Relaxed surfaces of Ta5C16Zr12O2 (P-3m1)

Miller indices refer to the conventional cell with roughly a = 3.3 Å, c = 46.7 Å. A slab's termination, or an adsorbate's site, needn't be the most stable one. Unless it was free, the lattice is the bulk crystal's, which may come from another functional.

A (0001) slab with F added as an adsorbate (64 C, 1 F, 8 O, 20 Ta and 48 Zr atoms), relaxed in r2SCAN with the first 72 atoms held:
141
Lattice="6.5486 0 0 -3.2743 5.6712 0 0 0 59.6639" pbc="T T F"
O 0 1.89 6.226
O 3.274 1.89 6.226
O -1.637 4.726 6.226
O 1.637 4.726 6.226
Zr 1.637 0.945 7.151
Zr 4.911 0.945 7.151
Zr 0 3.781 7.151
Zr 3.274 3.781 7.151
C 0 0 8.557
C 3.274 0 8.557
C -1.637 2.836 8.557
C 1.637 2.836 8.557
Zr 0 1.89 9.929
Zr 3.274 1.89 9.929
Zr -1.637 4.726 9.929
Zr 1.637 4.726 9.929
C 1.637 0.945 11.305
C 4.911 0.945 11.305
C 0 3.781 11.305
C 3.274 3.781 11.305
Zr 0 0 12.67
Zr 3.274 0 12.67
Zr -1.637 2.836 12.67
Zr 1.637 2.836 12.67
C 0 1.89 14.059
C 3.274 1.89 14.059
C -1.637 4.726 14.059
C 1.637 4.726 14.059
Zr 1.637 0.945 15.403
Zr 4.911 0.945 15.403
Zr 0 3.781 15.403
Zr 3.274 3.781 15.403
C 0 0 16.819
C 3.274 0 16.819
C -1.637 2.836 16.819
C 1.637 2.836 16.819
Ta 0 1.89 18.061
Ta 3.274 1.89 18.061
Ta -1.637 4.726 18.061
Ta 1.637 4.726 18.061
C 1.637 0.945 19.294
C 4.911 0.945 19.294
C 0 3.781 19.294
C 3.274 3.781 19.294
Zr 0 0 20.69
Zr 3.274 0 20.69
Zr -1.637 2.836 20.69
Zr 1.637 2.836 20.69
C 0 1.89 22.085
C 3.274 1.89 22.085
C -1.637 4.726 22.085
C 1.637 4.726 22.085
Ta 1.637 0.945 23.317
Ta 4.911 0.945 23.317
Ta 0 3.781 23.317
Ta 3.274 3.781 23.317
C 0 0 24.559
C 3.274 0 24.559
C -1.637 2.836 24.559
C 1.637 2.836 24.559
Zr 0 1.89 25.957
Zr 3.274 1.89 25.957
Zr -1.637 4.726 25.957
Zr 1.637 4.726 25.957
C 1.637 0.945 27.341
C 4.911 0.945 27.341
C 0 3.781 27.341
C 3.274 3.781 27.341
Ta 0 0 28.582
Ta 3.274 0 28.582
Ta -1.637 2.836 28.582
Ta 1.637 2.836 28.582
C 0 1.89 29.823
C 3.274 1.89 29.823
C -1.637 4.726 29.823
C 1.637 4.726 29.823
Zr 1.637 0.945 31.22
Zr 4.911 0.945 31.22
Zr 0 3.781 31.22
Zr 3.274 3.781 31.22
C 0 0 32.603
C 3.274 0 32.603
C -1.637 2.836 32.603
C 1.637 2.836 32.603
Ta 0 1.89 33.849
Ta 3.274 1.89 33.849
Ta -1.637 4.726 33.849
Ta 1.637 4.726 33.849
C 1.637 0.945 35.088
C 4.911 0.945 35.088
C 0 3.781 35.088
C 3.274 3.781 35.088
Zr 0 0 36.469
Zr 3.274 0 36.47
Zr -1.637 2.836 36.469
Zr 1.637 2.836 36.469
C 0 1.89 37.874
C 3.274 1.89 37.874
C -1.637 4.726 37.874
C 1.637 4.726 37.874
Ta 1.637 0.945 39.111
Ta 4.911 0.945 39.111
Ta 0 3.781 39.111
Ta 3.274 3.781 39.111
C 0 0 40.352
C 3.274 0 40.35
C -1.637 2.835 40.352
C 1.637 2.835 40.352
Zr 0 1.89 41.775
Zr 3.274 1.891 41.778
Zr -1.638 4.726 41.778
Zr 1.638 4.726 41.778
C 1.637 0.945 43.109
C 4.911 0.945 43.109
C 0 3.781 43.109
C 3.274 3.781 43.105
Zr 0 0.001 44.52
Zr 3.274 0 44.523
Zr -1.636 2.835 44.52
Zr 1.636 2.835 44.52
C 0 1.89 45.855
C 3.274 1.893 45.851
C -1.639 4.725 45.851
C 1.639 4.725 45.851
Zr 1.627 0.951 47.286
Zr 4.922 0.951 47.286
Zr 0 3.769 47.286
Zr 3.274 3.781 47.263
C 3.274 0 48.538
C 1.641 2.838 48.597
C 4.908 2.838 48.597
C 3.274 5.667 48.597
Zr 3.274 1.902 49.991
Zr -1.647 4.72 49.991
Zr 1.647 4.72 49.991
Zr 0 1.89 50.468
O 1.755 0.877 50.902
O 4.794 0.877 50.902
O 3.274 3.781 50.901
O 0 3.917 50.902
F 0 1.89 52.395

A (0001) slab (64 C, 8 O, 20 Ta and 48 Zr atoms), relaxed in r2SCAN with the first 72 atoms held:
140
Lattice="6.5486 0 0 -3.2743 5.6712 0 0 0 59.6639" pbc="T T F"
O 0 1.89 6.226
O 3.274 1.89 6.226
O -1.637 4.726 6.226
O 1.637 4.726 6.226
Zr 1.637 0.945 7.151
Zr 4.911 0.945 7.151
Zr 0 3.781 7.151
Zr 3.274 3.781 7.151
C 0 0 8.557
C 3.274 0 8.557
C -1.637 2.836 8.557
C 1.637 2.836 8.557
Zr 0 1.89 9.929
Zr 3.274 1.89 9.929
Zr -1.637 4.726 9.929
Zr 1.637 4.726 9.929
C 1.637 0.945 11.305
C 4.911 0.945 11.305
C 0 3.781 11.305
C 3.274 3.781 11.305
Zr 0 0 12.67
Zr 3.274 0 12.67
Zr -1.637 2.836 12.67
Zr 1.637 2.836 12.67
C 0 1.89 14.059
C 3.274 1.89 14.059
C -1.637 4.726 14.059
C 1.637 4.726 14.059
Zr 1.637 0.945 15.403
Zr 4.911 0.945 15.403
Zr 0 3.781 15.403
Zr 3.274 3.781 15.403
C 0 0 16.819
C 3.274 0 16.819
C -1.637 2.836 16.819
C 1.637 2.836 16.819
Ta 0 1.89 18.061
Ta 3.274 1.89 18.061
Ta -1.637 4.726 18.061
Ta 1.637 4.726 18.061
C 1.637 0.945 19.294
C 4.911 0.945 19.294
C 0 3.781 19.294
C 3.274 3.781 19.294
Zr 0 0 20.69
Zr 3.274 0 20.69
Zr -1.637 2.836 20.69
Zr 1.637 2.836 20.69
C 0 1.89 22.085
C 3.274 1.89 22.085
C -1.637 4.726 22.085
C 1.637 4.726 22.085
Ta 1.637 0.945 23.317
Ta 4.911 0.945 23.317
Ta 0 3.781 23.317
Ta 3.274 3.781 23.317
C 0 0 24.559
C 3.274 0 24.559
C -1.637 2.836 24.559
C 1.637 2.836 24.559
Zr 0 1.89 25.957
Zr 3.274 1.89 25.957
Zr -1.637 4.726 25.957
Zr 1.637 4.726 25.957
C 1.637 0.945 27.341
C 4.911 0.945 27.341
C 0 3.781 27.341
C 3.274 3.781 27.341
Ta 0 0 28.582
Ta 3.274 0 28.582
Ta -1.637 2.836 28.582
Ta 1.637 2.836 28.582
C 0 1.89 29.825
C 3.274 1.89 29.825
C -1.637 4.726 29.825
C 1.637 4.726 29.825
Zr 1.637 0.945 31.22
Zr 4.911 0.945 31.22
Zr 0 3.781 31.22
Zr 3.274 3.781 31.22
C 0 0 32.605
C 3.274 0 32.605
C -1.637 2.836 32.605
C 1.637 2.836 32.605
Ta 0 1.89 33.855
Ta 3.274 1.89 33.855
Ta -1.637 4.726 33.855
Ta 1.637 4.726 33.855
C 1.637 0.945 35.088
C 4.911 0.945 35.088
C 0 3.781 35.088
C 3.274 3.781 35.088
Zr 0 0 36.475
Zr 3.274 0 36.474
Zr -1.637 2.836 36.475
Zr 1.637 2.836 36.475
C 0 1.89 37.879
C 3.274 1.89 37.879
C -1.637 4.726 37.879
C 1.637 4.726 37.879
Ta 1.637 0.945 39.111
Ta 4.911 0.945 39.111
Ta 0 3.781 39.111
Ta 3.274 3.781 39.112
C 0 0 40.352
C 3.274 0 40.352
C -1.637 2.836 40.352
C 1.637 2.836 40.352
Zr 0 1.89 41.772
Zr 3.274 1.89 41.771
Zr -1.637 4.726 41.771
Zr 1.637 4.726 41.771
C 1.637 0.945 43.111
C 4.911 0.945 43.111
C 0 3.781 43.111
C 3.274 3.781 43.111
Zr 0 0 44.5
Zr 3.274 0 44.5
Zr -1.637 2.836 44.5
Zr 1.637 2.836 44.5
C 0 1.89 45.865
C 3.274 1.89 45.864
C -1.637 4.726 45.864
C 1.637 4.726 45.864
Zr 1.637 0.945 47.238
Zr 4.912 0.945 47.238
Zr 0 3.78 47.238
Zr 3.274 3.781 47.239
C 3.274 0 48.612
C -1.638 2.836 48.61
C 1.638 2.836 48.61
C -3.274 5.67 48.61
Zr 0 1.89 50.019
Zr 3.274 1.891 50.014
Zr -1.637 4.726 50.014
Zr 1.637 4.726 50.014
O 1.635 0.947 50.94
O 4.914 0.947 50.94
O 0 3.778 50.94
O 3.274 3.781 50.941
